Relaxed structures: Cmcm TaB(010) on R-3m B6As(10-11)

8 cells of TaB(010) on 3 of B6As(10-11), with [001] along [1-210]; the film is strained by −0.6% and −2.7% in the plane and +1.1% along its normal. The learned potential PET-MAD placed the film on the substrate, for up to three pairs of terminations. DFT then relaxed up to 6 Å on each side of the interface, with the rest of the substrate held and the rest of the film rigid, and the same atoms of each slab alone.

The interface (24 As, 192 B and 48 Ta atoms), relaxed in r2SCAN+rVV10:
264
Lattice="-3.5378 5.0061 0 -8.8567 -10.0122 0 0 0 44.8" pbc="T T F"
As -8.133 -5.752 6.696
As -6.36 -0.746 6.696
As -1.049 -0.746 6.696
B -10.384 -3.589 7.643
B -5.073 -3.589 7.643
B -9.024 -2.625 7.559
B -3.713 -2.625 7.559
B -3.3 1.417 7.643
B -1.94 2.381 7.559
B -7.039 -6.93 7.974
B -8.878 -4.322 7.974
B -5.266 -1.924 7.974
B -7.105 0.684 7.974
B -1.794 0.684 7.974
B -3.493 3.082 7.974
B -9.678 -8.068 8.843
B -10.84 -6.428 8.843
B -7.905 -3.062 8.843
B -9.067 -1.422 8.843
B -3.756 -1.422 8.843
B -6.132 1.944 8.843
B -7.962 -8.212 8.927
B -10.398 -4.764 8.929
B -5.087 -4.764 8.929
B -6.189 -3.206 8.927
B -3.314 0.242 8.929
B -4.416 1.801 8.927
B -6.98 -6.97 9.742
B -8.899 -4.249 9.742
B -5.207 -1.964 9.742
B -7.126 0.757 9.742
B -1.815 0.757 9.742
B -3.434 3.042 9.742
B -8.959 -2.576 10.203
B -3.649 -2.576 10.203
B -1.876 2.43 10.203
B -10.405 -3.599 10.427
B -5.094 -3.599 10.427
B -3.321 1.407 10.427
As -7.96 -5.624 10.829
As -6.187 -0.618 10.829
As -0.876 -0.618 10.829
As -9.739 -6.883 11.786
As -7.966 -1.876 11.786
As -2.655 -1.876 11.786
B -10.819 -3.893 12.147
B -5.508 -3.893 12.147
B -3.735 1.113 12.147
B -12.284 -4.928 12.4
B -6.973 -4.928 12.4
B -5.2 0.078 12.4
B -8.783 -8.267 12.858
B -10.724 -5.519 12.858
B -5.414 -5.519 12.858
B -7.01 -3.261 12.858
B -3.641 -0.513 12.858
B -5.237 1.746 12.858
B -7.281 -7.736 13.648
B -9.723 -4.281 13.648
B -4.412 -4.281 13.648
B -5.508 -2.73 13.648
B -2.639 0.725 13.648
B -3.735 2.276 13.648
B -6.878 -6.024 13.797
B -7.974 -4.473 13.797
B -5.105 -1.017 13.797
B -6.201 0.533 13.797
B -0.89 0.533 13.797
B -3.332 3.989 13.797
B -8.746 -8.241 14.587
B -10.688 -5.493 14.587
B -5.377 -5.493 14.587
B -6.973 -3.234 14.587
B -3.604 -0.487 14.587
B -5.2 1.772 14.587
B -10.724 -3.826 15.045
B -5.414 -3.826 15.045
B -3.641 1.18 15.045
B -12.189 -4.861 15.298
B -6.878 -4.861 15.298
B -5.105 0.145 15.298
As -9.731 -6.877 15.659
As -7.958 -1.871 15.659
As -2.648 -1.871 15.659
As -9.739 -3.129 16.633
As -4.428 -3.129 16.633
As -2.655 1.877 16.633
B -7.281 -5.146 16.994
B -5.508 -0.14 16.994
B -0.198 -0.14 16.994
B -8.746 -6.181 17.247
B -6.973 -1.175 17.247
B -1.662 -1.175 17.247
B -7.187 -6.772 17.705
B -8.783 -4.514 17.705
B -5.414 -1.766 17.705
B -7.01 0.493 17.705
B -1.699 0.493 17.705
B -3.641 3.24 17.705
B -9.054 -8.989 18.495
B -11.496 -5.534 18.495
B -6.185 -5.534 18.495
B -7.281 -3.983 18.495
B -4.412 -0.528 18.495
B -5.508 1.023 18.495
B -8.651 -7.276 18.643
B -9.747 -5.726 18.643
B -6.878 -2.27 18.643
B -7.974 -0.719 18.643
B -2.663 -0.719 18.643
B -5.105 2.736 18.643
B -7.15 -6.746 19.434
B -8.746 -4.487 19.434
B -5.377 -1.74 19.434
B -6.973 0.519 19.434
B -1.662 0.519 19.434
B -3.604 3.266 19.434
B -7.187 -5.079 19.892
B -5.414 -0.073 19.892
B -0.103 -0.073 19.892
B -8.651 -6.114 20.145
B -6.878 -1.108 20.145
B -1.567 -1.108 20.145
As -9.744 -3.141 20.484
As -4.423 -3.121 20.487
As -2.648 1.875 20.506
As -11.505 -4.411 21.488
As -6.205 -4.365 21.469
As -4.409 0.603 21.486
B -9.064 -6.421 21.848
B -7.293 -1.407 21.82
B -1.957 -1.416 21.869
B -8.745 -2.433 22.033
B -10.522 -7.48 22.108
B -3.435 -2.437 22.069
B -8.956 -8.054 22.547
B -5.256 -5.773 22.487
B -5.409 1.964 22.536
B -10.559 -5.806 22.571
B -7.203 -3.017 22.56
B -3.454 -0.784 22.576
B -7.962 -6.775 23.31
B -6.234 -1.76 23.349
B -7.301 -0.255 23.292
B -6.243 -6.972 23.374
B -9.033 -5.256 23.371
B -3.379 -3.579 23.388
B -8.69 -3.515 23.429
B -1.955 -0.304 23.445
B -4.418 3.166 23.44
B -4.479 -2.023 23.454
B -1.543 1.422 23.52
B -2.658 2.983 23.516
B -5.265 -5.715 24.195
B -8.866 -7.982 24.273
B -10.486 -5.782 24.291
B -7.244 -2.922 24.326
B -3.456 -0.832 24.301
B -5.464 1.909 24.261
B -8.866 -6.364 24.842
B -7.279 -1.244 24.817
B -10.408 -7.382 24.939
B -3.443 -2.568 24.89
B -8.816 -2.327 24.861
B -1.965 -1.452 24.901
As -4.844 0.277 25.244
As -6.246 -4.354 25.299
As -11.086 -4.128 25.255
Ta -8.872 -3.612 26.947
Ta -6.118 -1.669 26.941
Ta -9.593 -8.039 27.005
Ta -7.069 -6.146 26.973
Ta -4.302 -4.209 26.981
Ta -5.247 2.546 26.99
Ta -11.402 -5.652 27.129
Ta -3.355 0.037 27.139
B -8.342 -1.433 27.839
B -9.219 -5.846 27.913
B -6.589 -3.918 27.894
B -3.898 -2.085 27.918
B -1.185 -0.25 27.901
B -5.68 0.407 27.947
B -2.995 2.22 27.899
B -7.435 -8.333 27.95
B -5.687 -5.196 28.762
B -10.09 -4.594 28.826
B -7.462 -2.686 28.77
B -4.786 -0.847 28.831
B -8.318 -7.085 28.854
B -3.024 -3.346 28.855
B -2.083 1.019 28.875
B -3.893 3.493 28.87
Ta -8.754 -9.303 29.642
Ta -10.526 -6.807 29.642
Ta -7.882 -4.884 29.614
Ta -5.25 -3.025 29.615
Ta -9.644 -2.382 29.613
Ta -2.554 -1.172 29.643
Ta -7.018 -0.529 29.61
Ta -4.331 1.331 29.641
Ta -8.324 -7.096 31.474
Ta -5.674 -5.215 31.47
Ta -10.092 -4.594 31.473
Ta -3.018 -3.346 31.476
Ta -7.443 -2.713 31.467
Ta -4.786 -0.844 31.473
Ta -2.126 1.026 31.479
Ta -3.887 3.535 31.479
B -8.77 -9.289 32.225
B -10.539 -6.786 32.225
B -7.883 -4.909 32.225
B -5.226 -3.032 32.225
B -9.652 -2.406 32.225
B -2.57 -1.154 32.225
B -6.995 -0.529 32.225
B -4.339 1.349 32.225
B -9.655 -8.038 33.251
B -6.998 -6.16 33.251
B -11.424 -5.534 33.251
B -4.342 -4.283 33.251
B -8.767 -3.657 33.251
B -6.111 -1.78 33.251
B -3.455 0.097 33.251
B -5.223 2.6 33.251
Ta -7.442 -8.35 33.998
Ta -9.211 -5.847 33.998
Ta -6.554 -3.97 33.998
Ta -3.898 -2.093 33.998
Ta -8.323 -1.467 33.998
Ta -1.242 -0.215 33.998
Ta -5.667 0.41 33.998
Ta -3.011 2.288 33.998
Ta -9.654 -8.038 35.819
Ta -6.998 -6.161 35.819
Ta -11.423 -5.535 35.819
Ta -4.341 -4.283 35.819
Ta -8.767 -3.658 35.819
Ta -6.11 -1.78 35.819
Ta -3.454 0.097 35.819
Ta -5.223 2.6 35.819
B -7.443 -8.35 36.599
B -9.212 -5.847 36.599
B -6.555 -3.97 36.599
B -3.899 -2.092 36.599
B -8.324 -1.467 36.599
B -1.243 -0.215 36.599
B -5.668 0.411 36.599
B -3.012 2.288 36.599
B -8.328 -7.099 37.553
B -5.672 -5.221 37.553
B -10.097 -4.595 37.553
B -3.015 -3.344 37.553
B -7.441 -2.718 37.553
B -4.784 -0.841 37.553
B -2.128 1.036 37.553
B -3.897 3.539 37.553
Ta -8.77 -9.288 38.352
Ta -10.539 -6.784 38.352
Ta -7.882 -4.907 38.352
Ta -5.226 -3.03 38.352
Ta -9.651 -2.404 38.352
Ta -2.569 -1.153 38.352
Ta -6.995 -0.527 38.352
Ta -4.338 1.35 38.352

The strained slab of Cmcm TaB(010) alone (48 B and 48 Ta atoms), relaxed in r2SCAN+rVV10:
96
Lattice="-3.5378 5.0061 0 -8.8567 -10.0122 0 0 0 25.6" pbc="T T F"
Ta -9.408 -8.492 7.145
Ta -6.751 -6.615 7.145
Ta -11.176 -5.989 7.145
Ta -8.521 -4.112 7.145
Ta -5.864 -2.234 7.145
Ta -3.207 -0.358 7.145
Ta -7.633 0.269 7.145
Ta -4.977 2.146 7.145
B -8.964 -6.302 7.936
B -6.308 -4.425 7.936
B -10.733 -3.799 7.936
B -3.652 -2.547 7.937
B -8.077 -1.922 7.936
B -0.995 -0.67 7.936
B -5.42 -0.044 7.936
B -2.764 1.833 7.936
B -8.08 -7.553 8.88
B -5.423 -5.676 8.88
B -9.849 -5.05 8.88
B -7.192 -3.173 8.88
B -4.536 -1.296 8.88
B -1.88 0.581 8.88
B -6.305 1.207 8.88
B -3.648 3.085 8.88
Ta -10.293 -7.241 9.679
Ta -7.636 -5.363 9.679
Ta -12.061 -4.738 9.679
Ta -4.98 -3.486 9.679
Ta -9.405 -2.86 9.679
Ta -2.323 -1.609 9.679
Ta -6.749 -0.983 9.679
Ta -4.092 0.894 9.679
Ta -8.08 -7.554 11.548
Ta -5.423 -5.676 11.548
Ta -9.849 -5.05 11.548
Ta -7.192 -3.173 11.548
Ta -4.536 -1.296 11.548
Ta -1.879 0.581 11.548
Ta -6.305 1.207 11.548
Ta -3.648 3.084 11.548
B -10.293 -7.241 12.29
B -7.636 -5.363 12.29
B -12.061 -4.738 12.29
B -4.98 -3.486 12.29
B -9.405 -2.86 12.29
B -2.323 -1.609 12.29
B -6.749 -0.983 12.29
B -4.092 0.894 12.29
B -9.408 -8.492 13.316
B -6.752 -6.615 13.316
B -11.177 -5.989 13.316
B -8.521 -4.112 13.316
B -5.864 -2.234 13.316
B -3.208 -0.357 13.316
B -7.633 0.269 13.316
B -4.977 2.146 13.316
Ta -8.964 -6.302 14.064
Ta -6.308 -4.424 14.064
Ta -10.733 -3.799 14.064
Ta -3.651 -2.547 14.064
Ta -8.077 -1.921 14.064
Ta -0.995 -0.67 14.064
Ta -5.42 -0.044 14.064
Ta -2.764 1.833 14.064
Ta -9.407 -8.492 15.885
Ta -6.751 -6.615 15.885
Ta -11.176 -5.989 15.885
Ta -8.52 -4.112 15.885
Ta -5.864 -2.235 15.885
Ta -3.207 -0.358 15.885
Ta -7.632 0.268 15.885
Ta -4.976 2.146 15.885
B -8.965 -6.301 16.665
B -6.309 -4.424 16.665
B -10.734 -3.798 16.665
B -3.652 -2.547 16.665
B -8.078 -1.921 16.665
B -0.996 -0.669 16.665
B -5.421 -0.044 16.665
B -2.765 1.834 16.665
B -8.081 -7.553 17.618
B -5.425 -5.676 17.618
B -9.85 -5.05 17.618
B -7.194 -3.173 17.618
B -4.537 -1.295 17.618
B -1.881 0.582 17.618
B -6.306 1.208 17.618
B -3.65 3.085 17.618
Ta -10.292 -7.239 18.418
Ta -7.635 -5.362 18.418
Ta -12.061 -4.736 18.418
Ta -4.979 -3.484 18.418
Ta -9.404 -2.859 18.418
Ta -2.322 -1.607 18.418
Ta -6.748 -0.981 18.418
Ta -4.091 0.896 18.418

The interface (24 As, 192 B and 48 Ta atoms), relaxed in r2SCAN+rVV10:
264
Lattice="-3.5378 5.0061 0 -8.8567 -10.0122 0 0 0 44.8" pbc="T T F"
As -8.133 -5.752 6.659
As -6.36 -0.746 6.659
As -1.049 -0.746 6.659
B -9.024 -2.625 7.523
B -3.713 -2.625 7.523
B -1.94 2.381 7.523
B -10.384 -3.589 7.606
B -5.073 -3.589 7.606
B -3.3 1.417 7.606
B -7.039 -6.93 7.937
B -8.878 -4.322 7.938
B -5.266 -1.924 7.937
B -7.105 0.684 7.938
B -1.794 0.684 7.938
B -3.493 3.082 7.937
B -9.678 -8.068 8.806
B -10.84 -6.428 8.806
B -7.905 -3.062 8.806
B -9.067 -1.422 8.806
B -3.756 -1.422 8.806
B -6.132 1.944 8.806
B -7.962 -8.212 8.89
B -10.398 -4.764 8.892
B -5.087 -4.764 8.892
B -6.189 -3.206 8.89
B -3.314 0.242 8.892
B -4.416 1.801 8.89
B -6.98 -6.97 9.705
B -8.899 -4.249 9.705
B -5.207 -1.964 9.705
B -7.126 0.757 9.705
B -1.815 0.757 9.705
B -3.434 3.042 9.705
B -8.959 -2.576 10.166
B -3.649 -2.576 10.166
B -1.876 2.43 10.166
B -10.405 -3.599 10.39
B -5.094 -3.599 10.39
B -3.321 1.407 10.39
As -7.96 -5.624 10.792
As -6.187 -0.618 10.792
As -0.876 -0.618 10.792
As -9.739 -6.883 11.75
As -7.966 -1.876 11.75
As -2.655 -1.876 11.75
B -10.819 -3.893 12.11
B -5.508 -3.893 12.11
B -3.735 1.113 12.11
B -12.284 -4.928 12.364
B -6.973 -4.928 12.364
B -5.2 0.078 12.364
B -8.783 -8.267 12.822
B -10.724 -5.519 12.822
B -5.414 -5.519 12.822
B -7.01 -3.261 12.822
B -3.641 -0.513 12.822
B -5.237 1.746 12.822
B -7.281 -7.736 13.612
B -9.723 -4.281 13.612
B -4.412 -4.281 13.612
B -5.508 -2.73 13.612
B -2.639 0.725 13.612
B -3.735 2.276 13.612
B -6.878 -6.024 13.76
B -7.974 -4.473 13.76
B -5.105 -1.017 13.76
B -6.201 0.533 13.76
B -0.89 0.533 13.76
B -3.332 3.989 13.76
B -8.746 -8.241 14.55
B -10.688 -5.493 14.55
B -5.377 -5.493 14.55
B -6.973 -3.234 14.55
B -3.604 -0.487 14.55
B -5.2 1.772 14.55
B -10.724 -3.826 15.008
B -5.414 -3.826 15.008
B -3.641 1.18 15.008
B -12.189 -4.861 15.262
B -6.878 -4.861 15.262
B -5.105 0.145 15.262
As -9.731 -6.877 15.622
As -7.958 -1.871 15.622
As -2.648 -1.871 15.622
As -9.739 -3.129 16.596
As -4.428 -3.129 16.596
As -2.655 1.877 16.596
B -7.281 -5.146 16.957
B -5.508 -0.14 16.957
B -0.198 -0.14 16.957
B -8.746 -6.181 17.21
B -6.973 -1.175 17.21
B -1.662 -1.175 17.21
B -7.187 -6.772 17.668
B -8.783 -4.514 17.668
B -5.414 -1.766 17.668
B -7.01 0.493 17.668
B -1.699 0.493 17.668
B -3.641 3.24 17.668
B -9.054 -8.989 18.458
B -11.496 -5.534 18.458
B -6.185 -5.534 18.458
B -7.281 -3.983 18.458
B -4.412 -0.528 18.458
B -5.508 1.023 18.458
B -8.651 -7.276 18.607
B -9.747 -5.726 18.607
B -6.878 -2.27 18.607
B -7.974 -0.719 18.607
B -2.663 -0.719 18.607
B -5.105 2.736 18.607
B -7.15 -6.746 19.397
B -8.746 -4.487 19.397
B -5.377 -1.74 19.397
B -6.973 0.519 19.397
B -1.662 0.519 19.397
B -3.604 3.266 19.397
B -7.187 -5.079 19.855
B -5.414 -0.073 19.855
B -0.103 -0.073 19.855
B -8.651 -6.114 20.108
B -6.878 -1.108 20.108
B -1.567 -1.108 20.108
As -9.738 -3.128 20.435
As -4.421 -3.124 20.458
As -2.651 1.88 20.472
As -11.511 -4.378 21.444
As -6.196 -4.377 21.443
As -4.43 0.623 21.444
B -9.068 -6.406 21.784
B -7.285 -1.394 21.828
B -1.973 -1.394 21.821
B -8.748 -2.427 21.988
B -10.536 -7.443 22.071
B -3.461 -2.446 22.062
B -8.967 -8.016 22.507
B -10.552 -5.772 22.506
B -5.252 -5.783 22.502
B -7.206 -3.018 22.504
B -3.475 -0.77 22.506
B -5.424 1.988 22.508
B -7.965 -6.755 23.247
B -9.029 -5.248 23.246
B -6.26 -7.015 23.326
B -8.704 -3.555 23.327
B -6.245 -1.797 23.405
B -7.319 -0.279 23.404
B -1.952 -0.237 23.375
B -4.415 3.247 23.376
B -3.389 -3.56 23.461
B -4.488 -2.006 23.46
B -1.555 1.49 23.484
B -2.655 3.049 23.482
B -8.895 -7.914 24.224
B -5.289 -5.856 24.222
B -10.432 -5.736 24.223
B -7.289 -3.026 24.224
B -3.445 -0.772 24.191
B -5.414 2.015 24.193
B -8.835 -6.239 24.793
B -8.884 -2.522 24.835
B -1.953 -1.379 24.839
B -3.372 -2.382 24.884
B -7.329 -1.422 24.92
B -10.39 -7.336 24.958
As -4.393 0.646 25.142
As -6.373 -4.5 25.165
As -11.335 -4.252 25.169
B -7.963 -5.621 26.262
B -9.741 -3.125 26.302
B -2.651 -1.867 26.533
B -7.035 -1.209 26.615
B -1.803 2.489 26.647
B -8.85 -9.998 26.731
B -5.315 -3.748 26.73
B -4.426 0.637 26.996
Ta -8.434 -7.771 27.191
Ta -5.73 -5.973 27.193
Ta -10.147 -5.344 27.197
Ta -7.552 -3.393 27.189
Ta -4.855 -1.561 27.195
Ta -2.202 0.311 27.198
Ta -6.643 0.964 27.201
Ta -3.986 2.837 27.208
Ta -10.612 -7.491 29.024
Ta -7.96 -5.618 28.959
Ta -12.366 -4.976 29.047
Ta -5.332 -3.761 29.046
Ta -9.738 -3.12 28.959
Ta -2.653 -1.866 29.007
Ta -7.086 -1.247 29.015
Ta -4.421 0.637 29.11
B -8.4 -7.803 29.748
B -5.759 -5.941 29.746
B -10.168 -5.302 29.748
B -7.53 -3.435 29.747
B -4.87 -1.561 29.756
B -2.2 0.325 29.758
B -6.643 0.949 29.756
B -3.973 2.835 29.757
B -9.285 -6.554 30.801
B -6.651 -4.691 30.802
B -11.048 -4.045 30.803
B -3.983 -2.805 30.82
B -8.412 -2.183 30.798
B -1.323 -0.926 30.821
B -5.766 -0.313 30.844
B -3.077 1.587 30.847
Ta -9.726 -8.744 31.57
Ta -7.08 -6.871 31.555
Ta -11.496 -6.237 31.57
Ta -4.435 -4.999 31.568
Ta -8.849 -4.368 31.554
Ta -6.203 -2.499 31.569
Ta -3.535 -0.618 31.576
Ta -5.308 1.892 31.576
Ta -9.293 -6.558 33.38
Ta -6.636 -4.681 33.38
Ta -11.062 -4.055 33.38
Ta -3.98 -2.804 33.38
Ta -8.405 -2.178 33.38
Ta -1.324 -0.927 33.38
Ta -5.749 -0.301 33.38
Ta -3.093 1.577 33.38
B -9.736 -8.749 34.122
B -7.08 -6.871 34.122
B -11.505 -6.246 34.122
B -4.423 -4.994 34.122
B -8.848 -4.368 34.122
B -6.192 -2.491 34.122
B -3.536 -0.614 34.122
B -5.304 1.889 34.122
B -8.851 -10 35.18
B -10.62 -7.497 35.18
B -7.964 -5.62 35.18
B -5.308 -3.742 35.18
B -9.733 -3.117 35.18
B -2.651 -1.865 35.18
B -7.077 -1.239 35.18
B -4.42 0.638 35.18
Ta -8.407 -7.812 35.885
Ta -5.751 -5.934 35.885
Ta -10.176 -5.309 35.885
Ta -7.52 -3.431 35.885
Ta -4.863 -1.554 35.885
Ta -2.207 0.323 35.885
Ta -6.632 0.949 35.885
Ta -3.976 2.826 35.885
Ta -8.848 -10.001 37.788
Ta -10.617 -7.498 37.788
Ta -7.96 -5.621 37.788
Ta -5.304 -3.744 37.788
Ta -9.729 -3.118 37.788
Ta -2.648 -1.866 37.788
Ta -7.073 -1.241 37.788
Ta -4.417 0.637 37.788
B -8.404 -7.811 38.19
B -5.747 -5.934 38.19
B -10.173 -5.308 38.19
B -7.516 -3.431 38.19
B -4.86 -1.553 38.19
B -2.203 0.324 38.19
B -6.629 0.95 38.19
B -3.972 2.827 38.19

The strained slab of Cmcm TaB(010) alone (48 B and 48 Ta atoms), relaxed in r2SCAN+rVV10:
96
Lattice="-3.5378 5.0061 0 -8.8567 -10.0122 0 0 0 25.6" pbc="T T F"
B -8.859 -9.988 7.008
B -10.628 -7.485 7.008
B -7.971 -5.607 7.008
B -5.315 -3.73 7.008
B -9.74 -3.104 7.008
B -2.659 -1.853 7.008
B -7.084 -1.227 7.008
B -4.428 0.65 7.008
Ta -8.415 -7.798 7.453
Ta -5.759 -5.92 7.453
Ta -10.184 -5.294 7.453
Ta -7.528 -3.417 7.452
Ta -4.872 -1.54 7.453
Ta -2.215 0.337 7.453
Ta -6.64 0.963 7.453
Ta -3.984 2.84 7.453
Ta -8.86 -9.988 9.373
Ta -10.629 -7.485 9.373
Ta -7.972 -5.607 9.373
Ta -5.316 -3.73 9.373
Ta -9.741 -3.104 9.373
Ta -2.659 -1.853 9.373
Ta -7.085 -1.227 9.372
Ta -4.428 0.65 9.373
B -8.416 -7.798 10.068
B -5.76 -5.92 10.068
B -10.185 -5.294 10.068
B -7.528 -3.417 10.068
B -4.872 -1.54 10.068
B -2.216 0.337 10.068
B -6.641 0.963 10.068
B -3.984 2.84 10.068
B -9.3 -6.546 11.15
B -6.644 -4.669 11.15
B -11.069 -4.043 11.15
B -3.988 -2.791 11.15
B -8.413 -2.166 11.15
B -1.331 -0.914 11.15
B -5.756 -0.288 11.15
B -3.1 1.589 11.15
Ta -9.744 -8.736 11.899
Ta -7.088 -6.859 11.899
Ta -11.513 -6.233 11.899
Ta -4.431 -4.981 11.899
Ta -8.857 -4.356 11.899
Ta -6.2 -2.479 11.899
Ta -3.544 -0.601 11.899
Ta -5.313 1.902 11.899
Ta -9.3 -6.546 13.713
Ta -6.644 -4.669 13.713
Ta -11.069 -4.043 13.713
Ta -3.988 -2.791 13.713
Ta -8.413 -2.166 13.713
Ta -1.331 -0.914 13.713
Ta -5.756 -0.288 13.713
Ta -3.1 1.589 13.713
B -9.743 -8.736 14.455
B -7.087 -6.859 14.455
B -11.512 -6.233 14.455
B -4.431 -4.982 14.455
B -8.856 -4.356 14.455
B -6.199 -2.479 14.455
B -3.543 -0.601 14.455
B -5.312 1.902 14.455
B -8.859 -9.988 15.513
B -10.628 -7.485 15.513
B -7.972 -5.607 15.513
B -5.315 -3.73 15.513
B -9.74 -3.104 15.513
B -2.659 -1.853 15.513
B -7.084 -1.227 15.513
B -4.428 0.65 15.513
Ta -8.415 -7.799 16.218
Ta -5.758 -5.922 16.218
Ta -10.184 -5.296 16.218
Ta -7.527 -3.419 16.218
Ta -4.871 -1.542 16.218
Ta -2.214 0.336 16.218
Ta -6.64 0.961 16.218
Ta -3.983 2.839 16.218
Ta -8.855 -9.989 18.121
Ta -10.624 -7.486 18.121
Ta -7.968 -5.609 18.121
Ta -5.312 -3.731 18.121
Ta -9.737 -3.106 18.121
Ta -2.655 -1.854 18.121
Ta -7.08 -1.228 18.121
Ta -4.424 0.649 18.121
B -8.411 -7.798 18.524
B -5.755 -5.921 18.524
B -10.18 -5.295 18.524
B -7.524 -3.418 18.524
B -4.867 -1.541 18.524
B -2.211 0.337 18.524
B -6.636 0.962 18.524
B -3.98 2.84 18.524
